Relaxed structures: amorphous SiO2/HfO2 with an oxide layer of 75% Rb and 25% Sn

Each slab has the added oxide between SiO2 below and HfO2 above. Learned potentials melted, quenched and relaxed it. DFT then relaxed only its middle, for up to 12 steps.

A slab (Hf24O103Rb6Si24Sn2), relaxed in r2SCAN:
159
Lattice="10.5 0 0 0 10.5 0 0 0 29" pbc="T T F"
O 1.71 0.561 5.017
O 2.025 3.406 5.145
O 2.77 6.049 5.407
O 9.518 6.581 5.397
O 8.828 3.955 5.456
O 4.935 7.755 5.52
O 2.35 8.626 5.525
O 10.242 9.147 5.491
Si 1.447 2 5.738
O 10.325 1.927 5.861
Si 1.227 9.735 5.861
O 7.623 1.511 5.966
Si 3.375 7.465 5.976
Si 2.111 4.739 6.121
O 7.717 8.217 6.072
Si 8.882 2.516 6.233
Si 9.522 5.212 6.24
Si 9.323 7.994 6.179
Si 6.15 8.318 6.492
O 0.576 4.932 6.619
O 5.924 9.937 6.584
Si 6.875 0.625 7.132
O 2.175 1.933 7.196
O 3.033 4.495 7.417
O 1.116 10.161 7.45
O 8.635 5.38 7.607
O 3.365 7.484 7.601
O 9.944 7.774 7.686
O 8.842 2.826 7.831
O 5.944 7.46 7.872
O 8.086 10.448 7.977
O 5.98 1.523 8.124
Si 1.67 0.915 8.348
Si 8.258 4.146 8.583
Si 4.543 7.228 8.69
O 6.67 3.954 8.806
O 0.156 1.297 8.948
Si 3.466 4.441 8.955
O 4.279 3.089 9.145
Si 9.151 0.593 9.175
Si 5.8 2.657 9.246
Si 10.223 7.3 9.199
O 4.359 5.759 9.297
O 2.748 0.607 9.465
O 0.227 5.793 9.565
O 0.907 8.239 9.857
O 4.56 8.347 9.886
O 2.28 4.257 9.998
O 8.21 1.477 10.135
O 8.756 4.274 10.088
O 8.866 7.429 10.137
O 9.559 9.917 10.211
O 5.943 2.154 10.781
Si 10.058 4.893 10.77
O 6.451 10.07 10.855
Si 0.319 9.276 10.961
Si 2.686 0.647 11.086
Si 5.1 9.238 11.134
Si 7.091 1.061 11.284
O 0.363 3.676 11.44
Si 2.012 3.707 11.516
O 2.557 2.141 11.627
O 1.388 10.293 11.586
O 3.969 10.329 11.617
Si 9.038 7.35 11.758
O 9.588 5.844 12.033
O 10.203 8.424 12.216
O 5.225 8.24 12.422
O 7.761 7.767 12.6
O 2.561 4.589 12.663
O 7.514 1.161 12.791
Rb 4.875 3.43 13.018
Si 6.322 7.396 13.29
O 6.139 5.803 13.429
Rb 9.675 3.627 14.19
Rb 9.119 9.94 14.49
Rb 3.233 9.521 14.588
O 3.837 1.653 14.927
Rb 2.427 5.994 14.874
O 6.313 7.852 14.868
Rb 6.494 2.055 15.483
Sn 6.321 5.876 15.565
O 1.208 3.681 15.933
O 4.7 4.849 15.897
O 7.924 4.815 15.87
O 1.168 0.345 15.958
Sn 2.352 2.025 16.056
O 6.316 6.111 17.633
O 9.731 8.741 17.602
O 2.905 8.763 17.597
O 2.99 0.797 17.746
O 2.969 3.319 17.65
O 9.729 3.414 17.711
O 2.725 5.882 17.728
O 9.92 5.918 17.71
O 6.326 0.722 17.796
O 9.639 0.701 17.797
O 6.319 3.533 17.799
O 6.31 8.765 17.787
Hf 1.016 4.541 17.892
Hf 0.974 9.989 17.87
Hf 4.543 4.638 17.992
Hf 8.131 4.628 17.989
Hf 4.583 9.863 18.211
Hf 8.046 9.879 18.246
Hf 2.762 7.28 19.201
Hf 9.872 7.272 19.208
Hf 2.869 2.061 19.34
Hf 6.318 2.118 19.305
Hf 9.787 2.067 19.266
Hf 6.318 7.309 19.291
O 1.066 8.427 19.32
O 1.1 3.169 19.387
O 8.068 3.175 19.542
O 1.078 0.633 19.609
O 4.558 3.194 19.563
O 4.615 5.909 19.646
O 8.035 5.902 19.641
O 4.531 8.418 19.581
O 8.102 8.416 19.59
O 1.061 5.905 19.714
O 4.562 0.641 19.775
O 8.03 0.653 19.788
O 2.811 1.789 21.398
O 6.312 1.796 21.403
O 9.805 1.793 21.392
O 2.82 7.038 21.393
O 6.327 7.044 21.397
O 9.81 7.039 21.388
O 2.817 4.51 21.594
O 6.316 4.517 21.6
O 9.815 4.511 21.59
O 2.818 9.762 21.585
O 6.317 9.766 21.593
O 9.813 9.765 21.582
Hf 1.064 0.378 21.871
Hf 4.567 0.381 21.884
Hf 8.064 0.385 21.877
Hf 1.066 5.624 21.875
Hf 4.567 5.629 21.882
Hf 8.069 5.632 21.879
Hf 2.812 3.039 22.985
Hf 6.314 3.046 22.99
Hf 9.812 3.04 22.982
Hf 2.818 8.291 22.976
Hf 6.322 8.294 22.982
Hf 9.816 8.293 22.972
O 1.057 1.744 23.346
O 1.066 6.996 23.341
O 4.559 1.747 23.359
O 8.065 1.751 23.355
O 1.063 4.187 23.409
O 4.561 4.19 23.414
O 8.066 4.194 23.41
O 4.572 6.997 23.352
O 8.076 7 23.354
O 1.067 9.438 23.396
O 4.567 9.438 23.406
O 8.069 9.444 23.404

A slab (Hf24O103Rb6Si24Sn2), relaxed in r2SCAN:
159
Lattice="10.5 0 0 0 10.5 0 0 0 30" pbc="T T F"
O 8.546 9.016 5.453
O 9.991 1.163 5.65
O 8.214 6.169 5.683
O 1.482 3.083 6.079
O 9.409 3.753 6.096
Si 7.879 7.685 6.217
Si 9.007 10.452 6.205
O 6.736 4.058 6.279
O 7.59 0.715 6.422
Si 10.462 2.546 6.439
O 2.165 5.665 6.362
O 6.249 7.796 6.372
Si 8.198 4.75 6.526
O 4.088 3.887 6.699
O 3.49 7.952 6.666
Si 2.477 4.132 6.847
O 5.176 10.099 6.888
Si 4.969 8.501 7.11
Si 5.566 3.624 7.327
Si 2.273 7.023 7.26
O 0.841 7.789 7.31
Si 6.334 0.602 7.44
O 9.816 9.944 7.53
O 5.664 2.043 7.64
O 8.616 7.689 7.654
O 10.492 2.224 8.022
Si 10.016 8.405 8.031
O 8.33 4.993 8.143
O 2.137 4.033 8.432
O 5.89 4.426 8.726
O 4.992 8.235 8.699
O 6.987 0.029 8.805
O 2.608 6.528 8.785
Si 0.891 1.727 9.313
O 2.566 1.85 9.345
Si 7.31 4.896 9.407
Si 3.609 7.676 9.503
O 10.198 8.117 9.607
Si 2.329 3.423 9.895
O 2.607 8.918 9.855
O 0.654 0.278 9.981
O 7.119 6.316 10.064
Si 6.621 10.059 10.277
O 0.778 3.002 10.367
O 7.321 8.662 10.35
O 5.031 10.06 10.643
O 7.676 4.031 10.767
O 4.291 7.035 10.783
Si 1.658 9.806 10.837
O 3.195 4.202 10.972
Si 10.482 7.551 11.132
Si 7.487 7.358 11.205
O 7.34 0.385 11.429
O 0.851 6.297 11.404
O 2.71 0.113 11.838
O 8.967 7.349 11.845
O 0.702 8.921 11.801
Si 4.267 10.193 12.061
O 5.411 4.173 12.202
Si 6.992 3.922 12.278
Si 4.727 7.257 12.299
O 6.364 7.253 12.407
Si 3.823 4.458 12.501
O 7.242 2.416 12.696
Rb 0.112 4.083 12.657
O 4.24 8.731 12.839
Si 6.808 0.906 12.854
O 5.144 0.718 12.969
O 3.973 6.06 13.068
O 7.693 4.792 13.5
O 3.006 3.705 13.595
O 7.462 0.072 14.048
Rb 1.35 0.184 14.681
Rb 8.256 7.551 14.73
Rb 1.795 6.425 15.023
O 7.487 2.731 15.14
Si 7.986 4.219 15.094
O 9.614 4.339 15.267
Rb 4.682 3.283 15.816
Sn 7.913 0.784 15.873
O 9.787 1.355 15.916
Rb 4.758 9.578 15.979
O 7.266 5.188 16.216
Sn 10.499 3.129 16.647
O 1.946 8.824 16.632
O 7.494 9.34 16.57
O 1.724 2.092 16.764
O 6.482 1.491 16.985
O 1.13 4.761 17.115
O 5.898 7.156 18.076
O 9.099 3.256 18.172
Hf 7.068 5.523 18.281
O 3.549 0.012 18.373
O 8.509 6.984 18.394
O 8.68 0.075 18.489
O 3.6 3.555 18.459
Hf 7.277 8.809 18.531
Hf 2.108 8.938 18.5
Hf 2.4 1.751 18.609
O 6.422 3.603 18.599
O 2.961 6.936 18.564
Hf 7.256 1.732 18.793
Hf 2.124 5.041 18.797
O 6.206 10.456 18.777
O 1.071 0.318 19.128
O 1.147 3.129 19.443
O 0.365 8.457 19.473
O 0.484 5.5 19.884
Hf 4.568 7.064 19.939
Hf 4.882 3.599 20.049
Hf 9.836 3.644 20.028
O 5.803 5.469 20.002
Hf 9.656 6.975 20.038
Hf 9.867 10.348 19.991
Hf 4.73 10.458 20.086
O 5.81 8.602 20.19
O 5.907 1.813 20.324
O 8.854 1.791 20.448
O 8.488 5.196 20.4
O 3.276 8.817 20.449
O 3.386 1.726 20.478
O 3.342 5.189 20.531
O 8.518 8.762 20.454
O 4.489 0.003 22.137
O 9.741 0.005 22.145
O 4.487 3.507 22.138
O 9.738 3.508 22.145
O 4.489 7.005 22.137
O 9.74 7.004 22.144
O 1.961 0.01 22.336
O 7.213 0.012 22.336
O 1.959 3.509 22.333
O 7.212 3.511 22.337
O 1.962 7.009 22.335
O 7.213 7.011 22.338
Hf 3.075 1.761 22.621
Hf 8.327 1.761 22.628
Hf 3.076 5.259 22.621
Hf 8.328 5.26 22.63
Hf 3.077 8.759 22.622
Hf 8.329 8.761 22.629
Hf 0.493 0.009 23.728
Hf 5.74 0.009 23.722
Hf 0.493 3.509 23.727
Hf 5.74 3.509 23.722
Hf 0.492 7.009 23.727
Hf 5.74 7.009 23.723
O 1.638 1.76 24.149
O 4.445 1.758 24.092
O 6.886 1.76 24.15
O 9.697 1.761 24.101
O 1.64 5.258 24.148
O 4.447 5.261 24.093
O 9.698 5.261 24.104
O 1.639 8.761 24.148
O 4.447 8.757 24.095
O 6.887 8.762 24.149
O 9.699 8.757 24.102
O 6.887 5.259 24.15

A slab (Hf24O103Rb6Si24Sn2), relaxed in r2SCAN:
159
Lattice="10.5 0 0 0 10.5 0 0 0 30" pbc="T T F"
O 1.194 2.421 5.479
O 9.444 0.815 5.838
O 3.773 2.955 5.904
O 1.853 4.984 5.861
O 1.628 7.661 5.957
O 5.391 8.342 6.113
O 7.312 9.922 6.137
Si 2.246 3.444 6.197
O 3.962 6.274 6.183
O 5.031 0.62 6.253
Si 0.433 1.247 6.301
O 1.341 10.381 6.258
O 9.752 8.802 6.427
Si 2.404 6.354 6.551
O 6.418 5.698 6.684
Si 0.856 8.887 6.695
Si 5.823 9.786 6.726
Si 8.786 10.09 6.69
Si 4.861 2.137 6.811
O 6.269 3.005 6.823
Si 5.295 6.881 6.826
Si 6.443 4.4 7.676
O 0.125 1.775 7.804
O 2.088 3.343 7.795
O 2.34 6.485 8.181
O 1.108 8.76 8.293
O 8.699 10.322 8.306
O 4.353 1.982 8.362
O 5.27 7.155 8.428
O 5.719 9.681 8.355
O 5.158 4.375 8.671
O 7.704 4.504 8.707
Si 0.986 2.712 8.784
Si 1.553 7.498 9.194
Si 5.941 8.342 9.284
O 0.121 3.906 9.431
Si 4.951 2.995 9.569
O 7.532 8.311 9.585
O 0.204 6.634 9.653
Si 8.386 9.708 9.75
O 1.599 1.865 10.009
Si 7.367 4.467 10.297
O 6.43 3.061 10.355
Si 10.366 5.189 10.367
O 2.493 7.879 10.434
O 5.08 8.524 10.633
O 7.637 0.31 10.701
O 3.923 2.719 10.797
O 9.6 9.513 10.85
O 8.843 4.88 10.901
O 6.469 5.647 10.937
Si 2.503 2.081 11.324
Si 3.803 7.848 11.389
O 0.829 5.29 11.666
Si 8.789 0.047 11.937
O 4.198 6.383 11.92
O 2.705 0.644 12.053
O 9.651 1.406 12.21
Si 5.745 5.974 12.379
O 1.906 3.047 12.459
Rb 5.625 0.453 12.565
O 3.527 8.796 12.666
Rb 9.243 7.415 12.835
O 7.572 2.727 13.026
Si 1.022 4.337 12.984
O 5.59 4.513 13.118
Si 2.484 9.947 13.151
O 8.122 9.937 13.21
O 9.991 3.816 13.261
O 6.419 7.022 13.325
Si 9.16 2.438 13.377
O 1.018 9.325 13.453
Si 6.496 3.505 13.983
O 1.615 4.991 14.278
O 5.419 2.504 14.744
O 2.904 10.399 14.667
O 9.419 1.889 14.858
O 7.359 4.043 15.244
Rb 3.811 6.266 15.303
Rb 2.692 2.596 15.36
Sn 1.201 9.527 15.517
Rb 6.84 8.633 15.552
O 9.697 9.351 15.642
Rb 9.743 5.155 16.03
Hf 9.275 0.595 16.371
O 7.247 1.079 16.595
Sn 6.278 2.848 16.564
O 1.909 8.078 16.609
O 0.9 0.742 16.656
O 5.724 4.59 17.349
O 8.807 10.342 18.195
O 5.4 2.11 18.28
O 2.748 2.719 18.389
O 8.174 6.065 18.372
O 0.214 2.764 18.482
O 7.928 2.812 18.482
O 0.38 6.023 18.49
O 2.937 5.95 18.477
O 5.811 9.702 18.486
Hf 1.6 7.68 18.592
Hf 1.451 1.055 18.692
O 0.823 9.585 18.715
Hf 7 0.767 18.792
Hf 7.056 4.606 18.878
Hf 1.664 4.369 19.014
O 3.2 0.623 19.707
O 3.209 8.097 19.715
Hf 4.202 2.457 19.888
Hf 9.421 6.308 19.999
Hf 4.613 9.521 20.019
Hf 9.63 9.643 20.007
Hf 9.398 2.701 20.084
Hf 4.197 6.157 20.123
O 8.5 8.077 20.093
O 5.613 4.607 20.308
O 8.355 0.908 20.354
O 0.43 1.035 20.444
O 3.139 4.279 20.384
O 8.407 4.469 20.436
O 5.643 0.924 20.506
O 0.417 4.344 20.548
O 5.537 7.711 20.518
O 0.493 7.775 20.454
O 9.743 2.643 22.148
O 4.491 6.144 22.149
O 9.741 6.145 22.147
O 4.491 9.642 22.147
O 9.742 9.645 22.147
O 4.493 2.641 22.15
O 1.771 2.636 22.345
O 7.02 2.637 22.345
O 1.77 6.134 22.344
O 7.02 6.135 22.346
O 1.77 9.636 22.344
O 7.02 9.636 22.344
Hf 0.657 0.886 22.633
Hf 5.907 0.885 22.632
Hf 0.657 4.386 22.632
Hf 5.907 4.387 22.634
Hf 0.658 7.886 22.631
Hf 5.907 7.886 22.633
Hf 3.243 2.635 23.734
Hf 8.494 2.636 23.734
Hf 3.242 6.135 23.733
Hf 8.494 6.136 23.732
Hf 3.243 9.634 23.732
Hf 8.493 9.636 23.733
O 4.539 0.887 24.105
O 9.789 0.891 24.106
O 4.538 4.39 24.105
O 9.789 4.391 24.103
O 4.538 7.89 24.106
O 9.789 7.891 24.103
O 2.098 0.885 24.159
O 7.348 0.886 24.157
O 2.097 4.384 24.159
O 7.348 4.386 24.161
O 2.098 7.884 24.157
O 7.349 7.886 24.158

A slab (Hf24O103Rb6Si24Sn2), relaxed in r2SCAN:
159
Lattice="10.5 0 0 0 10.5 0 0 0 29" pbc="T T F"
O 4.05 3.231 5.015
O 6.595 4.036 5.088
O 1.349 4.02 5.268
O 7.47 6.649 5.278
O 6.12 1.372 5.425
O 5.039 7.69 5.433
O 3.249 5.728 5.498
Si 5.555 2.891 5.6
O 6.96 9.418 5.635
Si 2.902 4.169 5.748
O 9.084 4.483 5.686
Si 7.578 5.099 5.852
Si 6.583 7.89 5.914
O 8.576 0.774 6.106
Si 0.034 3.964 6.252
Si 3.808 7.034 6.262
Si 7.029 0.372 6.361
O 2.605 8.134 6.372
O 0.008 2.388 6.64
O 0.534 10.145 6.604
Si 9.966 0.881 6.916
O 5.448 2.96 7.206
O 2.979 3.756 7.339
Si 1.488 8.949 7.258
O 0.316 5.029 7.444
O 6.995 5.216 7.387
O 6.71 7.757 7.539
O 4.504 6.445 7.636
O 0.514 7.755 7.814
O 6.599 0.377 7.985
Si 6.077 6.374 8.106
Si 4.164 3.02 8.163
O 2.411 9.719 8.343
O 9.461 0.794 8.446
Si 0.559 6.25 8.454
O 3.743 1.508 8.572
O 2.076 6.165 9.165
Si 2.61 0.551 9.287
O 4.488 3.812 9.493
Si 6.715 10.441 9.535
O 1.204 1.387 9.622
O 6.033 6.104 9.676
O 10.006 6.141 9.673
O 5.342 9.642 9.825
Si 10.064 1.237 9.87
O 7.914 9.393 9.866
O 9.193 2.612 10.162
Si 5.304 4.862 10.415
O 6.919 1.321 10.463
Si 2.717 6.523 10.645
O 3.15 0.075 10.748
O 3.398 7.989 10.729
Si 7.704 2.697 10.927
O 6.571 3.911 10.88
O 9.827 0.126 11.035
Si 4.254 9.355 10.992
O 3.933 5.489 11.153
Si 10.208 6.484 11.26
Si 8.77 9.356 11.259
O 9.661 8.004 11.482
O 1.35 6.421 11.583
Rb 2.228 3.104 11.956
O 9.416 5.373 12.116
O 8.234 2.863 12.45
O 4.978 9.502 12.412
O 7.766 9.639 12.485
O 6.452 7.279 12.787
Si 9.08 4.121 13.151
Si 6.417 8.786 13.167
O 0.007 3.564 13.625
Rb 5.819 1.471 13.692
O 8.11 4.623 14.309
O 2.677 2.744 14.545
O 5.475 4.11 14.566
O 6.328 9.322 14.657
Rb 4.68 6.869 15.079
Sn 1.047 3.709 15.373
Si 6.928 4.136 15.367
Rb 8.911 0.515 15.513
Rb 8.728 7.115 15.549
Rb 3.465 10.231 15.613
Sn 3.972 3.639 15.847
O 2.542 5.07 15.828
O 7.229 2.664 15.961
O 0.562 2.046 16.316
O 4.714 1.883 16.359
O 10.47 4.994 16.422
O 6.793 5.388 16.364
O 4.604 4.256 17.689
Hf 6.137 1.835 17.777
O 10.288 0 18.021
O 7.511 0.205 17.966
Hf 1.061 5.611 18.005
O 2.312 7.315 18.012
O 5.059 7.283 17.998
O 10.317 7.361 17.953
O 5.032 10.447 17.969
O 2.324 0.074 18.075
O 1.969 3.63 18.105
O 7.571 7.285 18.133
Hf 1.074 1.726 18.207
Hf 6.245 5.534 18.342
O 7.138 3.623 18.375
Hf 6.234 8.924 18.518
Hf 0.983 8.925 18.588
O 9.974 2.144 19.324
O 9.989 5.228 19.289
O 4.781 2.073 19.351
Hf 8.848 0.227 19.541
Hf 3.546 3.766 19.496
Hf 8.973 7.138 19.545
Hf 3.74 0.233 19.566
Hf 3.676 7.173 19.573
Hf 8.647 3.648 19.654
O 4.808 5.436 19.85
O 2.258 5.502 19.932
O 2.321 1.888 20.011
O 7.568 5.518 20.046
O 4.834 8.927 19.96
O 10.055 8.908 19.977
O 7.562 9.024 20.039
O 7.601 1.833 20.11
O 2.327 8.937 20.085
O 3.469 0.196 21.707
O 8.717 0.197 21.701
O 3.466 3.692 21.708
O 8.716 3.694 21.703
O 3.464 7.191 21.702
O 8.713 7.192 21.696
O 0.939 0.196 21.901
O 6.186 0.192 21.898
O 0.936 3.693 21.902
O 6.185 3.691 21.901
O 0.932 7.194 21.891
O 6.184 7.192 21.89
Hf 2.053 1.945 22.192
Hf 7.301 1.942 22.185
Hf 2.05 5.445 22.186
Hf 7.3 5.443 22.18
Hf 2.05 8.943 22.183
Hf 7.3 8.942 22.178
Hf 4.714 0.19 23.292
Hf 9.963 0.192 23.288
Hf 4.714 3.691 23.293
Hf 9.961 3.693 23.291
Hf 4.713 7.19 23.286
Hf 9.961 7.193 23.283
O 0.607 1.944 23.715
O 3.416 1.946 23.672
O 5.858 1.94 23.712
O 8.664 1.945 23.663
O 0.605 5.446 23.709
O 3.414 5.446 23.663
O 5.858 5.444 23.707
O 8.663 5.448 23.659
O 0.608 8.94 23.708
O 3.416 8.941 23.658
O 5.859 8.938 23.708
O 8.665 8.944 23.653

A slab (Hf24O103Rb6Si24Sn2), relaxed in r2SCAN:
159
Lattice="10.5 0 0 0 10.5 0 0 0 29" pbc="T T F"
O 5.556 5.339 5.107
O 2.915 6.08 5.134
O 3.831 10.454 5.147
O 4.749 7.971 5.228
O 6.627 9.704 5.251
O 1.243 9.675 5.382
Si 4.431 6.442 5.613
O 9.223 9.119 5.649
O 7.293 3.114 5.66
Si 5.069 9.499 5.686
O 1.045 4.351 5.768
O 0.517 7.113 5.766
Si 2.395 0.167 5.945
O 1.891 1.73 6
Si 1.555 5.878 6.024
O 9.864 2.401 6.071
Si 6.113 4.17 6.106
Si 0.204 8.68 6.158
Si 7.862 9.688 6.327
Si 0.844 2.901 6.504
Si 8.362 2.306 6.637
O 4.822 3.277 6.578
O 8.015 0.734 6.816
O 4.457 6.346 7.227
O 5.171 9.845 7.286
O 6.718 4.893 7.445
O 2.683 10.059 7.432
O 7.599 8.615 7.542
O 1.917 5.953 7.605
O 0.293 8.938 7.765
O 8.348 3.036 8.108
O 0.941 3.118 8.118
Si 4.509 2.993 8.158
Si 3.371 5.82 8.29
Si 4.021 10.445 8.267
O 3.85 1.557 8.357
Si 7.117 3.914 8.688
O 3.652 4.265 8.707
O 5.884 2.929 9.023
Si 7.702 8.453 9.178
Si 0.189 9.246 9.327
O 7.697 6.833 9.411
Si 0.803 3.251 9.717
O 3.455 6.612 9.694
O 0.254 0.297 9.761
O 9.223 8.777 9.762
O 3.872 9.896 9.755
O 1.507 8.612 10.031
O 6.662 9.251 10.016
O 7.66 4.436 10.107
O 0.864 4.815 10.084
Rb 7.761 1.108 10.333
O 1.93 2.343 10.509
O 10.104 2.499 10.509
Si 7.972 5.93 10.686
Si 2.698 9.442 10.782
Si 0.781 1.2 11.046
Si 3.171 6.787 11.277
O 9.439 5.987 11.374
O 2.068 0.16 11.606
Si 0.485 5.403 11.565
O 3.47 8.334 11.712
O 6.852 6.183 11.835
O 1.652 6.537 11.779
O 4.17 5.814 12.112
O 10.496 1.085 12.546
Si 5.671 5.437 12.698
Rb 6.286 8.917 12.655
Rb 8.656 3.433 12.843
O 0.594 4.442 12.81
Rb 3.12 2.917 12.85
O 5.818 3.893 12.889
O 7.982 0.7 13.303
O 9.744 9.089 13.259
Si 9.461 0.218 13.445
O 5.794 6.329 14.091
O 1.589 8.89 14.594
Rb 6.14 2.005 14.715
Si 10.474 8.933 14.716
Rb 1.645 5.897 14.777
O 9.995 0.036 15.127
O 9.959 7.714 15.615
Sn 5.05 5.952 15.825
O 4.257 0.149 15.86
O 4.545 4.077 15.983
O 4.194 7.738 16.105
Hf 2.786 9.29 16.104
O 1.466 10.375 17.2
O 8.812 2.265 17.347
O 8.821 5.598 17.431
O 6.246 6.229 17.386
O 1.681 7.905 17.376
Sn 10.114 0.661 17.462
O 6.098 2.226 17.526
O 0.8 2.434 17.501
O 0.824 5.487 17.564
Hf 10.079 7.27 17.604
Hf 5.073 0.434 17.662
O 6.298 9.243 17.698
O 3.833 5.776 17.836
O 9.434 9.289 17.802
Hf 4.59 3.706 18.021
Hf 9.938 3.971 17.975
O 3.658 1.846 18.237
Hf 4.739 7.67 18.241
O 3.693 9.518 18.221
Hf 7.415 5.775 19.024
Hf 7.431 2.197 19.094
Hf 2.168 5.834 19.087
O 8.567 7.431 19.136
Hf 1.85 9.095 19.067
O 8.651 0.604 19.232
Hf 1.934 2.291 19.155
Hf 7.697 9.289 19.15
O 3.083 3.992 19.337
O 8.465 3.967 19.353
O 5.951 4.073 19.465
O 0.946 0.472 19.585
O 6.071 0.537 19.585
O 0.632 3.929 19.624
O 0.652 7.445 19.567
O 3.238 7.521 19.588
O 6.096 7.434 19.66
O 1.923 2.232 21.243
O 7.173 2.233 21.241
O 1.924 5.733 21.245
O 7.174 5.734 21.243
O 1.927 9.227 21.248
O 7.175 9.23 21.244
O 4.646 2.241 21.437
O 9.896 2.231 21.435
O 4.645 5.743 21.439
O 9.897 5.736 21.439
O 4.646 9.238 21.439
O 9.898 9.232 21.438
Hf 0.512 0.483 21.726
Hf 5.761 0.488 21.725
Hf 0.511 3.984 21.726
Hf 5.761 3.991 21.725
Hf 0.515 7.484 21.73
Hf 5.764 7.49 21.727
Hf 3.176 2.239 22.827
Hf 8.424 2.232 22.826
Hf 3.176 5.739 22.831
Hf 8.426 5.733 22.828
Hf 3.179 9.237 22.832
Hf 8.427 9.232 22.828
O 1.88 0.489 23.201
O 4.322 0.49 23.25
O 7.129 0.487 23.2
O 9.571 0.482 23.25
O 1.88 3.989 23.201
O 7.13 3.987 23.199
O 9.571 3.981 23.249
O 1.885 7.484 23.206
O 7.134 7.484 23.201
O 4.322 3.99 23.251
O 4.328 7.491 23.258
O 9.576 7.484 23.256

A slab (Hf24O103Rb6Si24Sn2), relaxed in r2SCAN:
159
Lattice="10.5 0 0 0 10.5 0 0 0 29" pbc="T T F"
O 7.792 6.409 5.213
O 9.318 0.576 5.327
O 5.131 6.697 5.321
O 4.4 3.028 5.403
O 6.5 4.325 5.366
O 0.735 9.336 5.351
O 9.634 3.344 5.497
O 1.735 3.892 5.588
O 2.828 7.731 5.61
O 7.236 1.981 5.652
O 10.344 5.91 5.704
Si 6.416 5.857 5.787
Si 8.843 1.992 5.987
Si 5.953 2.95 5.968
O 9.013 8.357 5.966
Si 0.259 4.372 6.107
Si 9.833 9.723 6.063
Si 9.035 6.769 6.168
Si 2.049 9.017 6.208
Si 3.193 3.701 6.316
O 2.794 10.474 6.315
Si 3.943 6.858 6.423
O 3.531 5.275 6.797
O 3.059 2.506 7.438
O 6.294 5.914 7.417
O 9.304 1.963 7.556
O 5.747 2.725 7.557
Si 2.815 0.906 7.668
O 0.318 4.396 7.735
O 8.743 6.346 7.741
O 4.352 7.884 7.66
O 1.593 8.544 7.69
O 9.842 10.011 7.663
Si 10.226 0.905 8.39
O 1.346 0.961 8.359
Si 7.461 5.685 8.519
O 3.918 0.04 8.553
O 7.516 4.09 8.836
Si 4.274 8.937 8.908
Si 6.119 3.261 9.011
O 1.363 6.394 9.087
Si 0.797 4.881 9.204
Si 1.586 7.974 9.229
O 4.86 4.205 9.514
O 2.202 4.105 9.673
O 7.11 6.674 9.718
O 3.058 8.371 9.823
O 5.607 8.852 9.835
O 9.647 0.899 9.882
O 6.325 2.06 10.021
O 8.192 9.176 10.014
O 10.1 4.657 10.222
O 0.566 8.516 10.342
Si 3.568 4.58 10.367
Si 7 8.139 10.377
Si 8.792 10.438 10.871
O 8.357 3.033 11.454
Si 7.005 2.163 11.552
O 7.557 0.603 11.665
Si 9.391 4.284 11.699
O 3.635 5.2 11.758
Si 0.208 8.651 11.947
O 8.287 5.472 11.973
O 7.071 7.864 11.974
O 9.824 10.004 12.03
Rb 4.65 10.46 12.108
O 9.745 7.485 12.476
O 5.887 2.454 12.61
O 10.468 4.027 12.801
Si 8.222 6.886 12.777
O 1.516 8.824 12.86
Rb 2.47 2.959 13.344
O 7.852 6.765 14.287
Rb 4.625 6.801 14.357
O 3.287 0.018 14.463
Rb 7.242 3.854 14.63
Sn 1.675 9.421 14.76
O 0.297 0.297 15.041
Rb 7.861 10.43 15.104
Rb 0.041 5.425 15.209
O 1.861 7.771 15.708
O 5.562 1.78 15.92
O 9.429 2.43 15.887
O 1.72 2.47 15.883
Si 0.336 1.64 15.986
O 5.462 8.979 15.987
Sn 4.416 0.196 16.1
O 3.195 9.622 17.345
O 0.341 1.284 17.615
O 7.33 3.917 17.551
O 3.882 3.981 17.564
O 0.265 6.637 17.731
O 7.406 6.702 17.655
O 3.938 6.917 17.661
O 0.254 9.15 17.676
O 7.57 9.202 17.687
O 7.405 1.419 17.802
O 3.84 1.452 17.759
O 0.359 3.852 17.78
Hf 5.795 7.989 17.751
Hf 5.638 2.68 17.93
Hf 2.01 7.962 17.87
Hf 9.023 2.768 17.997
Hf 2.189 2.851 17.965
Hf 9.134 7.982 18.183
Hf 3.908 5.427 19.141
O 5.452 9.496 19.062
Hf 7.348 0.07 19.23
Hf 0.368 5.29 19.238
Hf 7.303 5.324 19.189
Hf 0.332 0.02 19.254
Hf 3.685 0.066 19.261
O 5.596 4.213 19.389
O 9.038 4.225 19.443
O 2.188 4.252 19.442
O 2.049 9.37 19.526
O 2.055 1.489 19.614
O 9.166 1.47 19.645
O 2.111 6.731 19.586
O 5.655 6.756 19.628
O 9.117 9.422 19.629
O 5.591 1.471 19.651
O 9.082 6.712 19.72
O 0.35 0.336 21.338
O 3.847 0.337 21.338
O 7.348 0.338 21.34
O 0.35 5.587 21.33
O 3.85 5.588 21.33
O 7.351 5.588 21.331
O 0.35 2.863 21.528
O 3.847 2.863 21.525
O 7.348 2.864 21.527
O 0.349 8.114 21.527
O 3.855 8.116 21.527
O 7.353 8.117 21.524
Hf 2.098 1.746 21.82
Hf 5.597 1.748 21.817
Hf 9.098 1.748 21.819
Hf 2.102 7 21.81
Hf 5.603 7 21.811
Hf 9.1 6.999 21.813
Hf 0.351 4.335 22.915
Hf 3.849 4.336 22.913
Hf 7.35 4.336 22.915
Hf 0.35 9.583 22.922
Hf 3.852 9.583 22.921
Hf 7.352 9.584 22.921
O 2.097 0.376 23.296
O 5.595 0.38 23.294
O 9.102 0.378 23.294
O 2.1 3.186 23.345
O 5.598 3.19 23.339
O 9.099 3.188 23.342
O 2.098 5.628 23.283
O 5.6 5.631 23.285
O 9.102 5.629 23.287
O 2.103 8.434 23.34
O 5.605 8.437 23.343
O 9.098 8.435 23.346
